Relaxed structures from a DFT study of the aqueous cleavage of the In-N bond of In(OH)F(H2O)-NHIn(OH)2(H2O) (a cluster model of InN) by HF; 3 further explicit waters

They can include metastable forms and fragments. Learned potentials proposed many of the starting structures.

The reactants' complex (2 F, 15 H, 2 In, 1 N and 8 O atoms, singlet), relaxed in B3LYP-D4 in a continuum of water:
28
pbc="F F F"
O -2.693 0.741 0.488
In -2.236 -0.778 1.85
O -3.795 -1.746 2.77
O -1.027 0.152 3.29
N -0.791 -1.838 0.629
In 0.917 -0.615 0.005
O 0.721 -1.192 -2.179
O -0.34 1.141 -0.557
F 2.383 -2.052 0.281
F -0.192 0.947 -3.143
O 2.592 0.775 -0.556
O 2.139 2.024 -2.828
O 1.21 0.234 2.055
H -3.111 1.5 0.922
H -4.366 -2.149 2.099
H 1.571 -1.423 -2.586
H -1.002 -0.352 4.119
H -1.253 -2.202 -0.21
H 0.366 -0.386 -2.687
H -1.283 1.066 -0.19
H -0.406 1.178 -1.553
H 1.218 1.688 -3.028
H 3.437 0.307 -0.649
H 2.449 1.274 -1.423
H 2.05 2.982 -2.714
H -0.444 -2.659 1.133
H 0.348 0.235 2.621
H 1.539 1.146 2.04

The products' complex (2 F, 15 H, 2 In, 1 N and 8 O atoms, singlet), relaxed in B3LYP-D4 in a continuum of water:
28
pbc="F F F"
O -0.832 0.223 1.923
In -0.164 -1.55 1.061
O -0.338 -3.346 2.041
O 1.918 -1.182 1.953
N 0.916 -1.546 -0.854
In -0.638 1.77 -1.86
O -2.185 0.365 -1.731
O 1.312 1.231 -1.331
F -0.338 1.5 -3.913
F -1.141 3.747 -2.135
O -2.063 -1.606 -0.141
O 2.521 1.208 1.018
O -0.953 2.213 0.332
H -0.907 1.404 0.968
H -1.195 -3.746 1.831
H 2.192 -0.254 1.665
H 1.92 -1.177 2.923
H 0.359 -1.949 -1.613
H -2.398 0.032 -2.616
H 1.147 -0.562 -1.112
H 1.919 1.373 -2.073
H 2.053 1.266 0.132
H -2.857 -1.575 0.416
H -2.128 -0.796 -0.789
H 2.133 1.913 1.558
H 1.788 -2.077 -0.795
H -1.808 2.641 0.499
H -0.236 0.48 2.644

An intermediate (2 F, 15 H, 2 In, 1 N and 8 O atoms, singlet), relaxed in B3LYP-D4 in a continuum of water:
28
pbc="F F F"
O -0.766 2.038 2.41
In 0.813 2.001 1.036
O 1.976 0.321 1.539
O 1.796 3.798 0.995
N -0.137 1.062 -0.657
In -1.283 -0.753 -0.168
O -2.497 0.516 1.26
O 0.021 -1.384 1.594
F -2.437 -2.382 0.346
F -2.511 -0.447 -1.868
O -0.906 -1.419 -3.739
O 2.581 -1.018 -0.726
O 0.174 -2.04 -1.315
H -1.057 2.941 2.602
H 2.599 0.463 2.267
H -2.985 -0.011 1.914
H 2.479 3.773 0.306
H -0.775 1.718 -1.116
H -1.883 1.147 1.788
H -0.463 -1.33 2.433
H 0.829 -0.781 1.697
H 2.457 -0.533 0.135
H -1.318 -2.152 -4.22
H -1.623 -1.042 -3.168
H 3.272 -1.676 -0.553
H 0.566 0.819 -1.36
H -0.025 -1.922 -2.278
H 1.104 -1.706 -1.155
